Relaxed crystal structures

CeP5O14 (P1), relaxed in r2SCAN:
{"group": "P1", "cell": {"a": 7.255, "b": 8.966, "c": 9.264, "alpha": 82.26, "beta": 77.08, "gamma": 69.5}, "sites": [["Ce", "1a", 0, 0, 0], ["Ce", "1a", 0.4754, 0.502, 0.466], ["P", "1a", 0.2712, 0.4, 0.157], ["P", "1a", 0.3273, 0.9523, 0.434], ["P", "1a", 0.3703, 0.1164, 0.6728], ["P", "1a", 0.3824, 0.5855, 0.88], ["P", "1a", 0.4357, 0.0563, 0.1273], ["P", "1a", 0.796, 0.9349, 0.6795], ["P", "1a", 0.8095, 0.4634, 0.9083], ["P", "1a", 0.8548, 0.6208, 0.1465], ["P", "1a", 0.8925, 0.6014, 0.6006], ["P", "1a", 0.9043, 0.1117, 0.4049], ["O", "1a", 0.048, 0.4996, 0.2105], ["O", "1a", 0.0993, 0.5879, 0.5275], ["O", "1a", 0.1179, 0.0889, 0.4462], ["O", "1a", 0.2067, 0.1181, 0.8005], ["O", "1a", 0.234, 0.7408, 0.9235], ["O", "1a", 0.2599, 0.2297, 0.1545], ["O", "1a", 0.3194, 0.7923, 0.4298], ["O", "1a", 0.3307, 0.4427, 0.9875], ["O", "1a", 0.3356, 0.9572, 0.0822], ["O", "1a", 0.3727, 0.2597, 0.5746], ["O", "1a", 0.4026, 0.4133, 0.2503], ["O", "1a", 0.4068, 0.9684, 0.572], ["O", "1a", 0.4227, 0.5328, 0.7283], ["O", "1a", 0.4675, 0.0065, 0.299], ["O", "1a", 0.5766, 0.0417, 0.7367], ["O", "1a", 0.5868, 0.5787, 0.9253], ["O", "1a", 0.622, 0.0805, 0.0429], ["O", "1a", 0.6774, 0.5822, 0.2301], ["O", "1a", 0.7425, 0.5978, 0.5182], ["O", "1a", 0.7708, 0.2673, 0.4606], ["O", "1a", 0.7909, 0.7613, 0.697], ["O", "1a", 0.8366, 0.3004, 0.9719], ["O", "1a", 0.8433, 0.968, 0.5065], ["O", "1a", 0.8688, 0.7825, 0.1309], ["O", "1a", 0.9079, 0.5598, 0.9782], ["O", "1a", 0.9039, 0.4688, 0.7398], ["O", "1a", 0.9295, 0.0737, 0.2505], ["O", "1a", 0.9344, 0.9612, 0.759]]}

CeNb3O9 (Pmmm), relaxed in r2SCAN:
{"group": "Pmmm", "cell": {"a": 11.848, "b": 3.902, "c": 7.895}, "sites": [["Ce", "2i", 0.3253, 0, 0], ["Nb", "4x", 0.1606, 0.5, 0.2578], ["Nb", "2t", 0.5, 0.5, 0.26], ["O", "2k", 0.1802, 0.5, 0], ["O", "1f", 0.5, 0.5, 0], ["O", "2l", 0.1754, 0.5, 0.5], ["O", "1h", 0.5, 0.5, 0.5], ["O", "4w", 0.1806, 0, 0.2352], ["O", "2s", 0.5, 0, 0.2214], ["O", "2r", 0, 0.5, 0.2498], ["O", "4x", 0.337, 0.5, 0.2226]]}

CeW4O13 (I4/mmm), relaxed in r2SCAN:
{"group": "I4/mmm", "cell": {"a": 3.772, "c": 35.386}, "sites": [["Ce", "2b", 0, 0, 0.5], ["W", "4e", 0, 0, 0.0651], ["W", "4e", 0, 0, 0.1882], ["O", "2a", 0, 0, 0], ["O", "8g", 0, 0.5, 0.0522], ["O", "4e", 0, 0, 0.1128], ["O", "8g", 0, 0.5, 0.1768], ["O", "4e", 0, 0, 0.2356]]}

Ce2W9O28 (I4/mmm), relaxed in r2SCAN:
{"group": "I4/mmm", "cell": {"a": 3.805, "c": 72.264}, "sites": [["Ce", "4e", 0, 0, 0.3089], ["W", "2a", 0, 0, 0], ["W", "4e", 0, 0, 0.052], ["W", "4e", 0, 0, 0.1053], ["W", "4e", 0, 0, 0.1604], ["W", "4e", 0, 0, 0.2223], ["O", "4c", 0, 0.5, 0], ["O", "4e", 0, 0, 0.0269], ["O", "8g", 0, 0.5, 0.0537], ["O", "4e", 0, 0, 0.0811], ["O", "8g", 0, 0.5, 0.1086], ["O", "4e", 0, 0, 0.1364], ["O", "8g", 0, 0.5, 0.1657], ["O", "4e", 0, 0, 0.1903], ["O", "8g", 0, 0.5, 0.2159], ["O", "4e", 0, 0, 0.2456]]}

CeMo4O13 (Cmm2), relaxed in r2SCAN:
{"group": "Cmm2", "cell": {"a": 3.769, "b": 31.781, "c": 3.821}, "sites": [["Ce", "2b", 0, 0.5, 0.515], ["Mo", "4e", 0, 0.072, 0.0148], ["Mo", "4e", 0, 0.2955, 0.5427], ["O", "2a", 0, 0, 0.0144], ["O", "4e", 0, 0.4425, 0.0149], ["O", "4e", 0, 0.0578, 0.5147], ["O", "4e", 0, 0.1243, 0.0141], ["O", "4e", 0, 0.348, 0.5131], ["O", "4e", 0, 0.2878, 1.004], ["O", "4e", 0, 0.2203, 0.4988]]}

CeNb5O14 (P21/m), relaxed in r2SCAN:
{"group": "P2_1/m", "cell": {"a": 3.951, "b": 3.866, "c": 35.493, "beta": 93.27}, "sites": [["Ce", "2e", 0.6743, 0.25, 0.3888], ["Nb", "2e", 0.0849, 0.25, 0.0373], ["Nb", "2e", 0.0246, 0.25, 0.144], ["Nb", "2e", 0.1944, 0.75, 0.2187], ["Nb", "2e", 0.1519, 0.75, 0.3262], ["Nb", "2e", 0.2262, 0.75, 0.4516], ["O", "2e", 0.0196, 0.75, 0.0239], ["O", "2e", 0.5344, 0.25, 0.0363], ["O", "2e", 0.0548, 0.25, 0.0906], ["O", "2e", 0.0893, 0.75, 0.1575], ["O", "2e", 0.575, 0.25, 0.145], ["O", "2e", 0.1297, 0.25, 0.2051], ["O", "2e", 0.6445, 0.75, 0.2182], ["O", "2e", 0.1641, 0.75, 0.2721], ["O", "2e", 0.1865, 0.25, 0.333], ["O", "2e", 0.6794, 0.75, 0.3338], ["O", "2e", 0.2171, 0.75, 0.3828], ["O", "2e", 0.2142, 0.25, 0.4343], ["O", "2e", 0.7196, 0.75, 0.4347], ["O", "2e", 0.2506, 0.75, 0.4997]]}

CeNb3O9 (I4mm), relaxed in r2SCAN:
{"group": "I4mm", "cell": {"a": 3.84, "c": 26.721}, "sites": [["Ce", "2a", 0, 0, 0.748], ["Nb", "2a", 0, 0, 0.0206], ["Nb", "2a", 0, 0, 0.1629], ["Nb", "2a", 0, 0, 0.3343], ["O", "4b", 0, 0.5, 1.0084], ["O", "2a", 0, 0, 0.0921], ["O", "4b", 0, 0.5, 0.1752], ["O", "2a", 0, 0, 0.2409], ["O", "4b", 0, 0.5, 0.3118], ["O", "2a", 0, 0, 0.3981]]}

CeNb3O9 (Ima2), relaxed in r2SCAN:
{"group": "Ima2", "cell": {"a": 24.262, "b": 5.457, "c": 5.495}, "sites": [["Ce", "4b", 0.25, 0.5089, 0.985], ["Nb", "4a", 0, 0, 0.9635], ["Nb", "8c", 0.1571, 0.0027, 1.0089], ["O", "8c", 0.9908, 0.2472, 0.2515], ["O", "8c", 0.0849, 0.0584, -0.0005], ["O", "8c", 0.1841, 0.2694, 0.2441], ["O", "8c", 0.1649, 0.7225, 0.7905], ["O", "4b", 0.25, 0.9332, 0.0251]]}

CeTa3O9 (Pmmm), relaxed in r2SCAN:
{"group": "Pmmm", "cell": {"a": 11.831, "b": 3.905, "c": 7.892}, "sites": [["Ce", "2i", 0.3241, 0, 0], ["Ta", "4x", 0.1608, 0.5, 0.2579], ["Ta", "2t", 0.5, 0.5, 0.2598], ["O", "2k", 0.1798, 0.5, 0], ["O", "1f", 0.5, 0.5, 0], ["O", "2l", 0.1749, 0.5, 0.5], ["O", "1h", 0.5, 0.5, 0.5], ["O", "4w", 0.1796, 0, 0.235], ["O", "2s", 0.5, 0, 0.2237], ["O", "2r", 0, 0.5, 0.2508], ["O", "4x", 0.3363, 0.5, 0.224]]}

CeTa3O9 (Ima2), relaxed in r2SCAN:
{"group": "Ima2", "cell": {"a": 24.27, "b": 5.472, "c": 5.476}, "sites": [["Ce", "4b", 0.25, 0.5124, 0.985], ["Ta", "4a", 0, 0, 0.9745], ["Ta", "8c", 0.1576, 0.0032, -0.0049], ["O", "8c", 0.9927, 0.2477, 0.2429], ["O", "8c", 0.0848, 0.0476, 0.9905], ["O", "8c", 0.1827, 0.2597, 0.2372], ["O", "8c", 0.1674, 0.7359, 0.761], ["O", "4b", 0.25, 0.9449, 0.0016]]}

CeNb3O9 (Ima2), relaxed in r2SCAN+U:
{"group": "Ima2", "cell": {"a": 24.299, "b": 5.465, "c": 5.495}, "sites": [["Ce", "4b", 0.25, 0.5082, 0.985], ["Nb", "4a", 0, 0, 0.962], ["Nb", "8c", 0.1571, 0.0023, 0.0055], ["O", "8c", 0.9913, 0.2473, 0.2501], ["O", "8c", 0.0849, 0.0554, 0.9978], ["O", "8c", 0.1831, 0.2685, 0.2435], ["O", "8c", 0.165, 0.7219, 0.7898], ["O", "4b", 0.25, 0.9375, 0.0214]]}

CeNb3O9 (C2/m), relaxed in r2SCAN:
{"group": "C2/m", "cell": {"a": 12.478, "b": 7.626, "c": 6.576, "beta": 93.55}, "sites": [["Ce", "4i", 0.2383, 0, 0.5497], ["Nb", "4e", 0.25, 0.25, 0], ["Nb", "8j", 0.4681, 0.2509, 0.7381], ["O", "4i", 0.4601, 0.5, 0.7745], ["O", "4i", 0.4309, 0, 0.7019], ["O", "4i", 0.2303, 0, 0.9228], ["O", "8j", 0.4092, 0.2716, 0.4322], ["O", "8j", 0.408, 0.2158, 0.0478], ["O", "8j", 0.2931, 0.2849, 0.7215]]}

CeNb3O9 (Cmmm), relaxed in r2SCAN:
{"group": "Cmmm", "cell": {"a": 23.755, "b": 7.773, "c": 7.831}, "sites": [["Ce", "4g", 0.0858, 0, 0], ["Ce", "4g", 0.41, 0, 0], ["Nb", "8n", 0, 0.2496, 0.2626], ["Nb", "16r", 0.17, 0.2497, 0.2582], ["O", "4i", 0, 0.1835, 0], ["O", "4j", 0, 0.3023, 0.5], ["O", "4k", 0, 0, 0.2892], ["O", "4l", 0, 0.5, 0.1813], ["O", "8p", 0.163, 0.2582, 0], ["O", "8q", 0.1588, 0.2407, 0.5], ["O", "8o", 0.1586, 0, 0.2299], ["O", "8o", 0.3403, 0, 0.246], ["O", "8m", 0.25, 0.25, 0.2609], ["O", "16r", 0.0806, 0.2532, 0.2145]]}

Ce2W9O27 (P2/m), relaxed in r2SCAN:
{"group": "P2/m", "cell": {"a": 15.922, "b": 3.832, "c": 8.642, "beta": 102.49}, "sites": [["Ce", "2m", 0.1192, 0, 0.9454], ["W", "2n", 0.0581, 0.5, 0.2386], ["W", "2n", 0.175, 0.5, 0.6644], ["W", "2n", 0.2883, 0.5, 0.1267], ["W", "2n", 0.3957, 0.5, 0.5662], ["W", "1e", 0.5, 0.5, 0], ["O", "2m", 0.0531, 0, 0.2178], ["O", "2m", 0.1664, 0, 0.6779], ["O", "2m", 0.2724, 0, 0.1071], ["O", "2m", 0.3903, 0, 0.5588], ["O", "1d", 0.5, 0, 0], ["O", "1b", 0, 0.5, 0], ["O", "2n", 0.1112, 0.5, 0.4477], ["O", "2n", 0.2146, 0.5, 0.8979], ["O", "2n", 0.3332, 0.5, 0.3351], ["O", "2n", 0.4459, 0.5, 0.78], ["O", "2n", 0.0599, 0.5, 0.7394], ["O", "2n", 0.1617, 0.5, 0.1537], ["O", "2n", 0.2783, 0.5, 0.6154], ["O", "2n", 0.3881, 0.5, 0.0593], ["O", "1h", 0.5, 0.5, 0.5]]}

Ce2W9O27 (Pmmm), relaxed in r2SCAN:
{"group": "Pmmm", "cell": {"a": 11.522, "b": 3.836, "c": 11.637}, "sites": [["Ce", "2i", 0.1789, 0, 0], ["W", "2r", 0, 0.5, 0.1779], ["W", "4x", 0.339, 0.5, 0.1758], ["W", "1g", 0, 0.5, 0.5], ["W", "2l", 0.3336, 0.5, 0.5], ["O", "1e", 0, 0.5, 0], ["O", "2k", 0.3181, 0.5, 0], ["O", "2r", 0, 0.5, 0.3305], ["O", "4x", 0.3338, 0.5, 0.3308], ["O", "2q", 0, 0, 0.1568], ["O", "4w", 0.3299, 0, 0.1604], ["O", "1c", 0, 0, 0.5], ["O", "2j", 0.3324, 0, 0.5], ["O", "4x", 0.1657, 0.5, 0.1566], ["O", "2t", 0.5, 0.5, 0.1671], ["O", "2l", 0.1651, 0.5, 0.5], ["O", "1h", 0.5, 0.5, 0.5]]}

Ce2W9O27 (R-3), relaxed in r2SCAN:
{"group": "R-3", "cell": {"a": 9.404, "c": 19.996}, "sites": [["Ce", "6c", 0, 0, 0.3323], ["W", "18f", 0.3288, 0.3277, 0.0578], ["W", "3b", 0, 0, 0.5], ["W", "6c", 0, 0, 0.1647], ["O", "9e", 0.5, 0, 0], ["O", "18f", 0.1706, 0.3413, 0.0003], ["O", "18f", 0.1669, 0.1658, 0.1112], ["O", "18f", 0.3335, 0.504, 0.1085], ["O", "18f", 0.504, 0.3331, 0.1081]]}

Ce2W9O27 (Cmmm), relaxed in r2SCAN:
{"group": "Cmmm", "cell": {"a": 16.398, "b": 16.325, "c": 3.835}, "sites": [["Ce", "4g", 0.1753, 0, 0], ["W", "2d", 0, 0, 0.5], ["W", "8q", 0.1654, 0.1732, 0.5], ["W", "4h", 0.3421, 0, 0.5], ["W", "4j", 0, 0.3332, 0.5], ["O", "2a", 0, 0, 0], ["O", "8p", 0.1678, 0.162, 0], ["O", "4g", 0.3293, 0, 0], ["O", "4i", 0, 0.3324, 0], ["O", "8q", 0.0866, 0.0794, 0.5], ["O", "8q", 0.2439, 0.0774, 0.5], ["O", "8q", 0.0846, 0.2493, 0.5], ["O", "4f", 0.25, 0.25, 0.5], ["O", "8q", 0.4171, 0.0826, 0.5]]}
